Relaxed surfaces of AgCr5S8 (P21/m)

Miller indices refer to the conventional cell with roughly a = 6.1 Å, b = 6.9 Å, c = 12.6 Å, beta = 98.8°. A slab's termination, or an adsorbate's site, needn't be the most stable one. Unless it was free, the lattice is the bulk crystal's, which may come from another functional.

A (001) slab with H added as an adsorbate (4 Ag, 20 Cr, 1 H and 32 S atoms, net moment 0.4 μB), relaxed in r2SCAN with the first 30 atoms held:
57
Lattice="6.94 0 0 0 11.9021 0 0 0 26.0106" pbc="T T F"
Ag 5.205 3.154 6.123
Ag 5.205 9.105 6.123
S 1.735 1.03 7.534
S 1.735 6.981 7.534
S 5.205 1.009 7.558
S 5.205 6.96 7.558
S 0.023 3.979 7.758
S 3.447 3.979 7.758
S 0.023 9.93 7.758
S 3.447 9.93 7.758
Cr 0.025 0.136 8.848
Cr 3.445 0.136 8.848
Cr 0.025 6.087 8.848
Cr 3.445 6.087 8.848
Cr 1.735 2.86 8.993
Cr 1.735 8.811 8.993
Cr 5.205 2.905 9.06
Cr 5.205 8.856 9.06
S 1.735 5.004 10.337
S 5.205 5.023 10.341
S 1.735 10.955 10.337
S 5.205 10.974 10.341
S 0.011 1.97 10.381
S 3.459 1.97 10.381
S 0.011 7.921 10.381
S 3.459 7.921 10.381
Cr 0 0 11.755
Cr 3.47 0 11.755
Cr 0 5.951 11.755
Cr 3.47 5.951 11.755
S 1.735 0.921 13.212
S 5.205 0.924 13.22
S 3.479 3.988 13.205
S 6.932 3.987 13.204
S 1.735 6.907 13.227
S 3.48 9.925 13.167
S 6.93 9.925 13.167
S 5.205 6.887 13.27
Cr 1.735 3.023 14.496
Cr 5.205 2.962 14.521
Cr 1.735 9.029 14.504
Cr 5.205 9.034 14.556
Cr 0.057 5.884 14.663
Cr 3.411 5.885 14.664
Cr 3.491 11.744 14.695
Cr 6.919 11.744 14.695
S 3.496 1.942 15.813
S 6.914 1.942 15.813
S 3.484 7.942 15.818
S 6.926 7.942 15.817
S 5.205 4.923 15.861
S 1.734 4.949 16.012
S 1.735 10.908 16.009
S 5.205 10.863 16.017
H 5.205 4.816 17.205
Ag 1.735 2.749 17.42
Ag 1.734 8.786 17.447

A (001) slab with H added as an adsorbate (4 Ag, 20 Cr, 1 H and 32 S atoms, net moment 1 μB), relaxed in r2SCAN with the first 30 atoms held:
57
Lattice="6.94 0 0 0 11.9021 0 0 0 26.0106" pbc="T T F"
Ag 5.205 3.154 6.123
Ag 5.205 9.105 6.123
S 1.735 1.03 7.534
S 1.735 6.981 7.534
S 5.205 1.009 7.558
S 5.205 6.96 7.558
S 0.023 3.979 7.758
S 3.447 3.979 7.758
S 0.023 9.93 7.758
S 3.447 9.93 7.758
Cr 0.025 0.136 8.848
Cr 3.445 0.136 8.848
Cr 0.025 6.087 8.848
Cr 3.445 6.087 8.848
Cr 1.735 2.86 8.993
Cr 1.735 8.811 8.993
Cr 5.205 2.905 9.06
Cr 5.205 8.856 9.06
S 1.735 5.004 10.337
S 5.205 5.023 10.341
S 1.735 10.955 10.337
S 5.205 10.974 10.341
S 0.011 1.97 10.381
S 3.459 1.97 10.381
S 0.011 7.921 10.381
S 3.459 7.921 10.381
Cr 0 0 11.755
Cr 3.47 0 11.755
Cr 0 5.951 11.755
Cr 3.47 5.951 11.755
S 3.482 3.979 13.122
S 6.928 3.98 13.122
S 3.481 9.936 13.138
S 6.929 9.936 13.137
S 1.735 0.925 13.169
S 5.205 0.943 13.175
S 1.735 6.876 13.172
S 5.205 6.895 13.179
Cr 1.735 3.037 14.448
Cr 5.205 3.095 14.517
Cr 1.735 8.99 14.454
Cr 5.205 9.035 14.523
Cr 3.494 5.806 14.662
Cr 6.917 5.806 14.662
Cr 3.492 11.763 14.674
Cr 6.918 11.762 14.674
S 3.474 1.985 15.712
S 6.935 1.985 15.71
S 3.489 7.915 15.755
S 6.921 7.915 15.755
S 1.735 4.919 15.955
S 5.205 4.918 15.974
S 1.735 10.888 15.955
S 5.205 10.869 15.982
Ag 1.735 8.749 17.407
Ag 1.726 2.86 17.469
H 1.72 1.825 18.717

A (001) slab with H added as an adsorbate (4 Ag, 20 Cr, 1 H and 32 S atoms, net moment 0.4 μB), relaxed in r2SCAN with the first 30 atoms held:
57
Lattice="6.94 0 0 0 11.9021 0 0 0 26.0106" pbc="T T F"
Ag 5.205 3.154 6.123
Ag 5.205 9.105 6.123
S 1.735 1.03 7.534
S 1.735 6.981 7.534
S 5.205 1.009 7.558
S 5.205 6.96 7.558
S 0.023 3.979 7.758
S 3.447 3.979 7.758
S 0.023 9.93 7.758
S 3.447 9.93 7.758
Cr 0.025 0.136 8.848
Cr 3.445 0.136 8.848
Cr 0.025 6.087 8.848
Cr 3.445 6.087 8.848
Cr 1.735 2.86 8.993
Cr 1.735 8.811 8.993
Cr 5.205 2.905 9.06
Cr 5.205 8.856 9.06
S 1.735 5.004 10.337
S 5.205 5.023 10.341
S 1.735 10.955 10.337
S 5.205 10.974 10.341
S 0.011 1.97 10.381
S 3.459 1.97 10.381
S 0.011 7.921 10.381
S 3.459 7.921 10.381
Cr 0 0 11.755
Cr 3.47 0 11.755
Cr 0 5.951 11.755
Cr 3.47 5.951 11.755
S 1.735 0.915 13.208
S 5.205 0.939 13.231
S 3.474 3.969 13.182
S 6.934 3.971 13.184
S 3.482 9.921 13.16
S 6.928 9.921 13.16
S 1.736 6.863 13.252
S 5.205 6.866 13.265
Cr 1.734 3.018 14.489
Cr 5.204 2.995 14.47
Cr 1.736 9.004 14.488
Cr 5.205 9.02 14.546
Cr 0.028 5.819 14.68
Cr 3.44 5.815 14.679
Cr 3.491 11.739 14.689
Cr 6.918 11.739 14.69
S 3.503 1.949 15.796
S 6.907 1.948 15.797
S 3.483 7.918 15.793
S 6.929 7.921 15.793
S 1.734 4.918 16.01
S 1.735 10.892 15.997
S 5.204 10.852 16.007
S 5.207 5.114 16.154
H 5.223 3.794 16.494
Ag 1.738 2.732 17.422
Ag 1.739 8.758 17.431

A (001) slab with H added as an adsorbate (4 Ag, 20 Cr, 1 H and 32 S atoms, net moment 0.6 μB), relaxed in r2SCAN with the first 30 atoms held:
57
Lattice="6.94 0 0 0 11.9021 0 0 0 26.0106" pbc="T T F"
Ag 5.205 3.154 6.123
Ag 5.205 9.105 6.123
S 1.735 1.03 7.534
S 1.735 6.981 7.534
S 5.205 1.009 7.558
S 5.205 6.96 7.558
S 0.023 3.979 7.758
S 3.447 3.979 7.758
S 0.023 9.93 7.758
S 3.447 9.93 7.758
Cr 0.025 0.136 8.848
Cr 3.445 0.136 8.848
Cr 0.025 6.087 8.848
Cr 3.445 6.087 8.848
Cr 1.735 2.86 8.993
Cr 1.735 8.811 8.993
Cr 5.205 2.905 9.06
Cr 5.205 8.856 9.06
S 1.735 5.004 10.337
S 5.205 5.023 10.341
S 1.735 10.955 10.337
S 5.205 10.974 10.341
S 0.011 1.97 10.381
S 3.459 1.97 10.381
S 0.011 7.921 10.381
S 3.459 7.921 10.381
Cr 0 0 11.755
Cr 3.47 0 11.755
Cr 0 5.951 11.755
Cr 3.47 5.951 11.755
S 3.546 3.97 13.107
S 3.466 9.912 13.138
S 6.924 9.911 13.14
S 5.205 0.915 13.217
S 0.01 3.942 13.167
S 1.732 6.856 13.197
S 5.206 6.876 13.201
S 1.686 0.923 13.256
Cr 1.843 3.105 14.398
Cr 5.207 3.074 14.524
Cr 1.728 8.957 14.462
Cr 5.191 8.994 14.516
Cr 3.501 5.789 14.658
Cr 6.918 5.8 14.669
Cr 3.463 11.725 14.672
Cr 6.873 11.671 14.7
S 3.474 1.948 15.753
S 3.488 7.887 15.756
S 6.907 7.895 15.768
S 6.712 1.792 16.04
S 1.743 4.947 15.968
S 5.207 4.898 15.988
S 1.717 10.838 15.978
S 5.157 10.793 15.999
H 5.752 1.492 16.938
Ag 1.718 2.807 17.316
Ag 1.735 8.682 17.402

A (001) slab with H added as an adsorbate (4 Ag, 20 Cr, 1 H and 32 S atoms, net moment 0.6 μB), relaxed in r2SCAN with the first 30 atoms held:
57
Lattice="6.94 0 0 0 11.9021 0 0 0 26.0106" pbc="T T F"
Ag 5.205 3.154 6.123
Ag 5.205 9.105 6.123
S 1.735 1.03 7.534
S 1.735 6.981 7.534
S 5.205 1.009 7.558
S 5.205 6.96 7.558
S 0.023 3.979 7.758
S 3.447 3.979 7.758
S 0.023 9.93 7.758
S 3.447 9.93 7.758
Cr 0.025 0.136 8.848
Cr 3.445 0.136 8.848
Cr 0.025 6.087 8.848
Cr 3.445 6.087 8.848
Cr 1.735 2.86 8.993
Cr 1.735 8.811 8.993
Cr 5.205 2.905 9.06
Cr 5.205 8.856 9.06
S 1.735 5.004 10.337
S 5.205 5.023 10.341
S 1.735 10.955 10.337
S 5.205 10.974 10.341
S 0.011 1.97 10.381
S 3.459 1.97 10.381
S 0.011 7.921 10.381
S 3.459 7.921 10.381
Cr 0 0 11.755
Cr 3.47 0 11.755
Cr 0 5.951 11.755
Cr 3.47 5.951 11.755
S 1.74 0.926 13.243
S 3.482 3.972 13.163
S 6.931 3.973 13.163
S 1.729 6.88 13.212
S 5.199 6.897 13.207
S 6.922 9.925 13.179
S 3.452 9.951 13.22
S 5.215 0.948 13.283
Cr 1.739 3.051 14.493
Cr 1.697 8.93 14.492
Cr 5.205 3.099 14.561
Cr 5.192 9.041 14.551
Cr 6.884 11.8 14.611
Cr 3.498 5.805 14.678
Cr 6.9 5.803 14.679
Cr 3.517 11.827 14.694
S 3.492 2 15.822
S 6.929 1.974 15.808
S 3.486 7.908 15.787
S 6.887 7.901 15.795
S 5.2 4.928 16.015
S 1.729 4.967 15.986
S 5.237 10.892 15.996
S 1.916 10.789 16.174
H 0.909 11.661 16.496
Ag 1.737 2.868 17.438
Ag 1.713 8.237 17.494

A (001) slab (4 Ag, 20 Cr and 32 S atoms), relaxed in r2SCAN with the first 30 atoms held:
56
Lattice="6.94 0 0 0 11.9021 0 0 0 26.0106" pbc="T T F"
Ag 5.205 3.154 6.123
Ag 5.205 9.105 6.123
S 1.735 1.03 7.534
S 1.735 6.981 7.534
S 5.205 1.009 7.558
S 5.205 6.96 7.558
S 0.023 3.979 7.758
S 3.447 3.979 7.758
S 0.023 9.93 7.758
S 3.447 9.93 7.758
Cr 0.025 0.136 8.848
Cr 3.445 0.136 8.848
Cr 0.025 6.087 8.848
Cr 3.445 6.087 8.848
Cr 1.735 2.86 8.993
Cr 1.735 8.811 8.993
Cr 5.205 2.905 9.06
Cr 5.205 8.856 9.06
S 1.735 5.004 10.337
S 5.205 5.023 10.341
S 1.735 10.955 10.337
S 5.205 10.974 10.341
S 0.011 1.97 10.381
S 3.459 1.97 10.381
S 0.011 7.921 10.381
S 3.459 7.921 10.381
Cr 0 0 11.755
Cr 3.47 0 11.755
Cr 0 5.951 11.755
Cr 3.47 5.951 11.755
S 3.48 3.981 13.13
S 6.93 3.98 13.129
S 3.48 9.933 13.131
S 6.93 9.933 13.131
S 1.735 0.928 13.172
S 5.205 0.945 13.176
S 1.735 6.881 13.169
S 5.205 6.899 13.174
Cr 1.735 3.047 14.451
Cr 5.205 3.091 14.517
Cr 1.735 8.999 14.451
Cr 5.205 9.043 14.518
Cr 3.494 5.816 14.662
Cr 6.914 5.815 14.661
Cr 3.495 11.766 14.665
Cr 6.915 11.766 14.665
S 3.493 1.972 15.752
S 6.917 1.972 15.752
S 3.493 7.923 15.752
S 6.917 7.923 15.752
S 1.734 4.944 15.952
S 5.205 4.921 15.975
S 1.735 10.894 15.955
S 5.205 10.872 15.978
Ag 1.735 2.798 17.386
Ag 1.734 8.744 17.387

A (001) slab with C added as an adsorbate (4 Ag, 1 C, 20 Cr and 32 S atoms), relaxed in RPBE with the first 38 atoms held:
57
Lattice="7.003 0 0 0 11.9859 0 0 0 26.1816" pbc="T T F"
Ag 5.252 3.225 6.139
Ag 5.252 9.218 6.139
S 1.751 1.028 7.587
S 5.252 1.022 7.62
S 1.751 7.021 7.587
S 5.252 7.015 7.62
S 0.02 4.016 7.85
S 3.481 4.016 7.85
S 0.02 10.009 7.85
S 3.481 10.009 7.85
Cr 0.027 0.174 8.938
Cr 3.475 0.174 8.938
Cr 0.027 6.167 8.938
Cr 3.475 6.167 8.938
Cr 1.751 2.846 9.062
Cr 5.252 2.904 9.133
Cr 1.751 8.839 9.062
Cr 5.252 8.897 9.133
S 1.751 5.047 10.405
S 5.252 5.067 10.409
S 1.751 11.04 10.405
S 5.252 11.06 10.409
S 0.013 2 10.474
S 3.488 2 10.474
S 0.013 7.993 10.474
S 3.488 7.993 10.474
Cr 0 0 11.841
Cr 3.502 0 11.841
Cr 0 5.993 11.841
Cr 3.502 5.993 11.841
S 3.515 3.993 13.207
S 6.99 3.993 13.207
S 3.515 9.986 13.207
S 6.99 9.986 13.207
S 1.751 0.926 13.272
S 5.252 0.946 13.277
S 1.751 6.918 13.272
S 5.252 6.938 13.277
Cr 1.751 3.067 14.52
Cr 5.252 3.124 14.637
Cr 1.751 9.091 14.552
Cr 5.252 9.16 14.619
Cr 3.554 5.838 14.722
Cr 6.951 5.838 14.722
Cr 3.529 11.815 14.745
Cr 6.975 11.815 14.745
S 0.013 1.976 15.833
S 3.488 1.976 15.834
S 3.53 7.985 15.826
S 6.974 7.984 15.826
S 5.252 4.966 16.086
S 1.751 5.101 16.147
S 1.751 10.96 16.069
S 5.252 10.969 16.099
Ag 1.751 8.724 17.559
C 1.753 4.673 17.73
Ag 1.745 2.541 17.794

A (001) slab with C added as an adsorbate (4 Ag, 1 C, 20 Cr and 32 S atoms, net moment 1.5 μB), relaxed in RPBE with the first 38 atoms held:
57
Lattice="7.003 0 0 0 11.9859 0 0 0 26.1816" pbc="T T F"
Ag 5.252 3.225 6.139
Ag 5.252 9.218 6.139
S 1.751 1.028 7.587
S 5.252 1.022 7.62
S 1.751 7.021 7.587
S 5.252 7.015 7.62
S 0.02 4.016 7.85
S 3.481 4.016 7.85
S 0.02 10.009 7.85
S 3.481 10.009 7.85
Cr 0.027 0.174 8.938
Cr 3.475 0.174 8.938
Cr 0.027 6.167 8.938
Cr 3.475 6.167 8.938
Cr 1.751 2.846 9.062
Cr 5.252 2.904 9.133
Cr 1.751 8.839 9.062
Cr 5.252 8.897 9.133
S 1.751 5.047 10.405
S 5.252 5.067 10.409
S 1.751 11.04 10.405
S 5.252 11.06 10.409
S 0.013 2 10.474
S 3.488 2 10.474
S 0.013 7.993 10.474
S 3.488 7.993 10.474
Cr 0 0 11.841
Cr 3.502 0 11.841
Cr 0 5.993 11.841
Cr 3.502 5.993 11.841
S 3.515 3.993 13.207
S 6.99 3.993 13.207
S 3.515 9.986 13.207
S 6.99 9.986 13.207
S 1.751 0.926 13.272
S 5.252 0.946 13.277
S 1.751 6.918 13.272
S 5.252 6.938 13.277
Cr 1.752 3.204 14.548
Cr 5.2 3.019 14.616
Cr 1.759 9.081 14.554
Cr 5.245 9.114 14.619
Cr 0.11 5.831 14.698
Cr 3.485 5.819 14.697
Cr 3.472 11.795 14.713
Cr 6.923 11.769 14.706
S 3.355 1.933 15.75
S 3.534 7.946 15.844
S 6.998 7.957 15.83
S 0.09 2.194 15.934
S 1.819 4.986 16.077
S 1.703 10.964 16.056
S 5.218 10.961 16.085
S 5.529 4.901 16.2
C 5.764 3.174 16.584
Ag 1.76 8.755 17.537
Ag 4.453 2.294 18.098

A (001) slab with C added as an adsorbate (4 Ag, 1 C, 20 Cr and 32 S atoms, net moment 0.7 μB), relaxed in RPBE with the first 38 atoms held:
57
Lattice="7.003 0 0 0 11.9859 0 0 0 26.1816" pbc="T T F"
Ag 5.252 3.225 6.139
Ag 5.252 9.218 6.139
S 1.751 1.028 7.587
S 5.252 1.022 7.62
S 1.751 7.021 7.587
S 5.252 7.015 7.62
S 0.02 4.016 7.85
S 3.481 4.016 7.85
S 0.02 10.009 7.85
S 3.481 10.009 7.85
Cr 0.027 0.174 8.938
Cr 3.475 0.174 8.938
Cr 0.027 6.167 8.938
Cr 3.475 6.167 8.938
Cr 1.751 2.846 9.062
Cr 5.252 2.904 9.133
Cr 1.751 8.839 9.062
Cr 5.252 8.897 9.133
S 1.751 5.047 10.405
S 5.252 5.067 10.409
S 1.751 11.04 10.405
S 5.252 11.06 10.409
S 0.013 2 10.474
S 3.488 2 10.474
S 0.013 7.993 10.474
S 3.488 7.993 10.474
Cr 0 0 11.841
Cr 3.502 0 11.841
Cr 0 5.993 11.841
Cr 3.502 5.993 11.841
S 3.515 3.993 13.207
S 6.99 3.993 13.207
S 3.515 9.986 13.207
S 6.99 9.986 13.207
S 1.751 0.926 13.272
S 5.252 0.946 13.277
S 1.751 6.918 13.272
S 5.252 6.938 13.277
Cr 1.801 3.116 14.472
Cr 1.768 9.041 14.53
Cr 5.206 3.119 14.601
Cr 5.275 9.086 14.581
Cr 3.527 5.801 14.737
Cr 6.973 5.821 14.733
Cr 3.514 11.843 14.674
Cr 0.148 11.743 14.759
S 3.454 1.983 15.81
S 3.537 7.952 15.828
S 6.992 7.963 15.837
S 1.881 10.881 16.04
S 6.67 1.8 16.118
S 5.253 4.942 16.088
S 1.732 4.95 16.05
S 5.107 11.053 16.219
C 6.416 0.14 16.586
Ag 1.679 2.785 17.477
Ag 1.767 8.662 17.564

A (001) slab with C added as an adsorbate (4 Ag, 1 C, 20 Cr and 32 S atoms), relaxed in RPBE with the first 38 atoms held:
57
Lattice="7.003 0 0 0 11.9859 0 0 0 26.1816" pbc="T T F"
Ag 5.252 3.225 6.139
Ag 5.252 9.218 6.139
S 1.751 1.028 7.587
S 5.252 1.022 7.62
S 1.751 7.021 7.587
S 5.252 7.015 7.62
S 0.02 4.016 7.85
S 3.481 4.016 7.85
S 0.02 10.009 7.85
S 3.481 10.009 7.85
Cr 0.027 0.174 8.938
Cr 3.475 0.174 8.938
Cr 0.027 6.167 8.938
Cr 3.475 6.167 8.938
Cr 1.751 2.846 9.062
Cr 5.252 2.904 9.133
Cr 1.751 8.839 9.062
Cr 5.252 8.897 9.133
S 1.751 5.047 10.405
S 5.252 5.067 10.409
S 1.751 11.04 10.405
S 5.252 11.06 10.409
S 0.013 2 10.474
S 3.488 2 10.474
S 0.013 7.993 10.474
S 3.488 7.993 10.474
Cr 0 0 11.841
Cr 3.502 0 11.841
Cr 0 5.993 11.841
Cr 3.502 5.993 11.841
S 3.515 3.993 13.207
S 6.99 3.993 13.207
S 3.515 9.986 13.207
S 6.99 9.986 13.207
S 1.751 0.926 13.272
S 5.252 0.946 13.277
S 1.751 6.918 13.272
S 5.252 6.938 13.277
Cr 1.751 3.057 14.533
Cr 1.751 9.08 14.538
Cr 5.252 3.143 14.616
Cr 3.527 5.797 14.735
Cr 6.977 5.797 14.735
Cr 3.628 11.772 14.745
Cr 6.874 11.773 14.745
Cr 5.253 9.197 14.771
C 5.252 11.181 15.739
S 3.535 1.951 15.819
S 6.968 1.951 15.82
S 0.017 7.931 15.808
S 3.485 7.932 15.808
S 1.75 10.983 16.024
S 1.751 4.949 16.058
S 5.252 4.956 16.094
S 5.257 10.185 17.084
Ag 1.751 2.733 17.517
Ag 1.752 8.905 17.551

A (001) slab (4 Ag, 20 Cr and 32 S atoms), relaxed in RPBE with the first 38 atoms held:
56
Lattice="7.003 0 0 0 11.9859 0 0 0 26.1816" pbc="T T F"
Ag 5.252 3.225 6.139
Ag 5.252 9.218 6.139
S 1.751 1.028 7.587
S 5.252 1.022 7.62
S 1.751 7.021 7.587
S 5.252 7.015 7.62
S 0.02 4.016 7.85
S 3.481 4.016 7.85
S 0.02 10.009 7.85
S 3.481 10.009 7.85
Cr 0.027 0.174 8.938
Cr 3.475 0.174 8.938
Cr 0.027 6.167 8.938
Cr 3.475 6.167 8.938
Cr 1.751 2.846 9.062
Cr 5.252 2.904 9.133
Cr 1.751 8.839 9.062
Cr 5.252 8.897 9.133
S 1.751 5.047 10.405
S 5.252 5.067 10.409
S 1.751 11.04 10.405
S 5.252 11.06 10.409
S 0.013 2 10.474
S 3.488 2 10.474
S 0.013 7.993 10.474
S 3.488 7.993 10.474
Cr 0 0 11.841
Cr 3.502 0 11.841
Cr 0 5.993 11.841
Cr 3.502 5.993 11.841
S 3.515 3.993 13.207
S 6.99 3.993 13.207
S 3.515 9.986 13.207
S 6.99 9.986 13.207
S 1.751 0.926 13.272
S 5.252 0.946 13.277
S 1.751 6.918 13.272
S 5.252 6.938 13.277
Cr 1.751 3.087 14.547
Cr 1.751 9.08 14.548
Cr 5.252 3.144 14.62
Cr 5.252 9.137 14.615
Cr 3.53 5.816 14.743
Cr 6.975 5.816 14.743
Cr 3.528 11.806 14.748
Cr 6.977 11.807 14.748
S 3.52 1.974 15.831
S 6.984 1.974 15.831
S 3.523 7.967 15.828
S 6.981 7.967 15.828
S 1.751 4.97 16.061
S 5.252 4.962 16.096
S 5.253 10.95 16.098
S 1.751 10.955 16.066
Ag 1.751 2.768 17.541
Ag 1.751 8.72 17.542

A (001) slab with H added as an adsorbate (4 Ag, 20 Cr, 1 H and 32 S atoms, net moment 0.2 μB), relaxed in RPBE with the first 38 atoms held:
57
Lattice="7.003 0 0 0 11.9859 0 0 0 26.1816" pbc="T T F"
Ag 5.252 3.225 6.139
Ag 5.252 9.218 6.139
S 1.751 1.028 7.587
S 5.252 1.022 7.62
S 1.751 7.021 7.587
S 5.252 7.015 7.62
S 0.02 4.016 7.85
S 3.481 4.016 7.85
S 0.02 10.009 7.85
S 3.481 10.009 7.85
Cr 0.027 0.174 8.938
Cr 3.475 0.174 8.938
Cr 0.027 6.167 8.938
Cr 3.475 6.167 8.938
Cr 1.751 2.846 9.062
Cr 5.252 2.904 9.133
Cr 1.751 8.839 9.062
Cr 5.252 8.897 9.133
S 1.751 5.047 10.405
S 5.252 5.067 10.409
S 1.751 11.04 10.405
S 5.252 11.06 10.409
S 0.013 2 10.474
S 3.488 2 10.474
S 0.013 7.993 10.474
S 3.488 7.993 10.474
Cr 0 0 11.841
Cr 3.502 0 11.841
Cr 0 5.993 11.841
Cr 3.502 5.993 11.841
S 3.515 3.993 13.207
S 6.99 3.993 13.207
S 3.515 9.986 13.207
S 6.99 9.986 13.207
S 1.751 0.926 13.272
S 5.252 0.946 13.277
S 1.751 6.918 13.272
S 5.252 6.938 13.277
Cr 1.75 3.073 14.539
Cr 5.253 3.003 14.573
Cr 1.751 9.112 14.556
Cr 5.252 9.135 14.613
Cr 0.061 5.889 14.687
Cr 3.441 5.889 14.688
Cr 3.523 11.796 14.739
Cr 6.981 11.796 14.739
S 3.518 1.954 15.843
S 6.987 1.955 15.844
S 3.512 7.987 15.841
S 6.993 7.985 15.841
S 5.254 4.966 15.912
S 1.75 4.974 16.06
S 5.252 10.95 16.093
S 1.751 10.976 16.075
H 5.251 4.853 17.268
Ag 1.751 2.718 17.539
Ag 1.75 8.798 17.554

A (001) slab with H added as an adsorbate (4 Ag, 20 Cr, 1 H and 32 S atoms, net moment 1 μB), relaxed in RPBE with the first 38 atoms held:
57
Lattice="7.003 0 0 0 11.9859 0 0 0 26.1816" pbc="T T F"
Ag 5.252 3.225 6.139
Ag 5.252 9.218 6.139
S 1.751 1.028 7.587
S 5.252 1.022 7.62
S 1.751 7.021 7.587
S 5.252 7.015 7.62
S 0.02 4.016 7.85
S 3.481 4.016 7.85
S 0.02 10.009 7.85
S 3.481 10.009 7.85
Cr 0.027 0.174 8.938
Cr 3.475 0.174 8.938
Cr 0.027 6.167 8.938
Cr 3.475 6.167 8.938
Cr 1.751 2.846 9.062
Cr 5.252 2.904 9.133
Cr 1.751 8.839 9.062
Cr 5.252 8.897 9.133
S 1.751 5.047 10.405
S 5.252 5.067 10.409
S 1.751 11.04 10.405
S 5.252 11.06 10.409
S 0.013 2 10.474
S 3.488 2 10.474
S 0.013 7.993 10.474
S 3.488 7.993 10.474
Cr 0 0 11.841
Cr 3.502 0 11.841
Cr 0 5.993 11.841
Cr 3.502 5.993 11.841
S 3.515 3.993 13.207
S 6.99 3.993 13.207
S 3.515 9.986 13.207
S 6.99 9.986 13.207
S 1.751 0.926 13.272
S 5.252 0.946 13.277
S 1.751 6.918 13.272
S 5.252 6.938 13.277
Cr 1.751 9.076 14.549
Cr 1.751 3.091 14.594
Cr 5.25 3.152 14.621
Cr 5.252 9.13 14.62
Cr 3.522 5.815 14.743
Cr 6.981 5.815 14.744
Cr 3.525 11.81 14.747
Cr 6.98 11.807 14.747
S 3.511 1.987 15.788
S 6.992 1.986 15.78
S 3.516 7.967 15.833
S 6.988 7.967 15.833
S 1.751 4.968 16.071
S 5.251 4.965 16.091
S 1.751 10.961 16.059
S 5.252 10.955 16.092
Ag 1.738 2.773 17.627
Ag 1.75 8.765 17.567
H 1.717 2.09 19.12

A (001) slab with H added as an adsorbate (4 Ag, 20 Cr, 1 H and 32 S atoms, net moment 0.4 μB), relaxed in RPBE with the first 38 atoms held:
57
Lattice="7.003 0 0 0 11.9859 0 0 0 26.1816" pbc="T T F"
Ag 5.252 3.225 6.139
Ag 5.252 9.218 6.139
S 1.751 1.028 7.587
S 5.252 1.022 7.62
S 1.751 7.021 7.587
S 5.252 7.015 7.62
S 0.02 4.016 7.85
S 3.481 4.016 7.85
S 0.02 10.009 7.85
S 3.481 10.009 7.85
Cr 0.027 0.174 8.938
Cr 3.475 0.174 8.938
Cr 0.027 6.167 8.938
Cr 3.475 6.167 8.938
Cr 1.751 2.846 9.062
Cr 5.252 2.904 9.133
Cr 1.751 8.839 9.062
Cr 5.252 8.897 9.133
S 1.751 5.047 10.405
S 5.252 5.067 10.409
S 1.751 11.04 10.405
S 5.252 11.06 10.409
S 0.013 2 10.474
S 3.488 2 10.474
S 0.013 7.993 10.474
S 3.488 7.993 10.474
Cr 0 0 11.841
Cr 3.502 0 11.841
Cr 0 5.993 11.841
Cr 3.502 5.993 11.841
S 3.515 3.993 13.207
S 6.99 3.993 13.207
S 3.515 9.986 13.207
S 6.99 9.986 13.207
S 1.751 0.926 13.272
S 5.252 0.946 13.277
S 1.751 6.918 13.272
S 5.252 6.938 13.277
Cr 1.751 3.11 14.548
Cr 5.252 9.038 14.531
Cr 1.751 9.069 14.54
Cr 5.252 3.142 14.612
Cr 3.524 5.804 14.738
Cr 6.98 5.804 14.739
Cr 0.023 11.836 14.709
Cr 3.477 11.833 14.71
S 3.508 1.988 15.824
S 6.997 1.99 15.824
S 3.523 7.959 15.834
S 6.982 7.959 15.835
S 1.751 4.977 16.07
S 5.252 4.957 16.092
S 1.75 10.956 16.059
S 5.254 11.199 16.229
H 5.266 9.851 16.528
Ag 1.753 2.789 17.55
Ag 1.754 8.713 17.543

A (001) slab with H added as an adsorbate (4 Ag, 20 Cr, 1 H and 32 S atoms, net moment 0.6 μB), relaxed in RPBE with the first 38 atoms held:
57
Lattice="7.003 0 0 0 11.9859 0 0 0 26.1816" pbc="T T F"
Ag 5.252 3.225 6.139
Ag 5.252 9.218 6.139
S 1.751 1.028 7.587
S 5.252 1.022 7.62
S 1.751 7.021 7.587
S 5.252 7.015 7.62
S 0.02 4.016 7.85
S 3.481 4.016 7.85
S 0.02 10.009 7.85
S 3.481 10.009 7.85
Cr 0.027 0.174 8.938
Cr 3.475 0.174 8.938
Cr 0.027 6.167 8.938
Cr 3.475 6.167 8.938
Cr 1.751 2.846 9.062
Cr 5.252 2.904 9.133
Cr 1.751 8.839 9.062
Cr 5.252 8.897 9.133
S 1.751 5.047 10.405
S 5.252 5.067 10.409
S 1.751 11.04 10.405
S 5.252 11.06 10.409
S 0.013 2 10.474
S 3.488 2 10.474
S 0.013 7.993 10.474
S 3.488 7.993 10.474
Cr 0 0 11.841
Cr 3.502 0 11.841
Cr 0 5.993 11.841
Cr 3.502 5.993 11.841
S 3.515 3.993 13.207
S 6.99 3.993 13.207
S 3.515 9.986 13.207
S 6.99 9.986 13.207
S 1.751 0.926 13.272
S 5.252 0.946 13.277
S 1.751 6.918 13.272
S 5.252 6.938 13.277
Cr 1.77 3.15 14.545
Cr 5.231 3.168 14.535
Cr 1.755 9.059 14.543
Cr 5.251 9.122 14.613
Cr 3.529 5.828 14.728
Cr 6.97 5.834 14.727
Cr 3.524 11.794 14.736
Cr 6.966 11.731 14.755
S 3.544 1.982 15.815
S 3.525 7.963 15.825
S 6.981 7.963 15.833
S 0.129 1.792 16.104
S 1.753 5.008 16.067
S 5.255 4.95 16.073
S 1.762 10.914 16.058
S 5.235 10.924 16.103
H 5.909 2.191 16.577
Ag 1.752 8.71 17.547
Ag 2.029 2.959 17.625
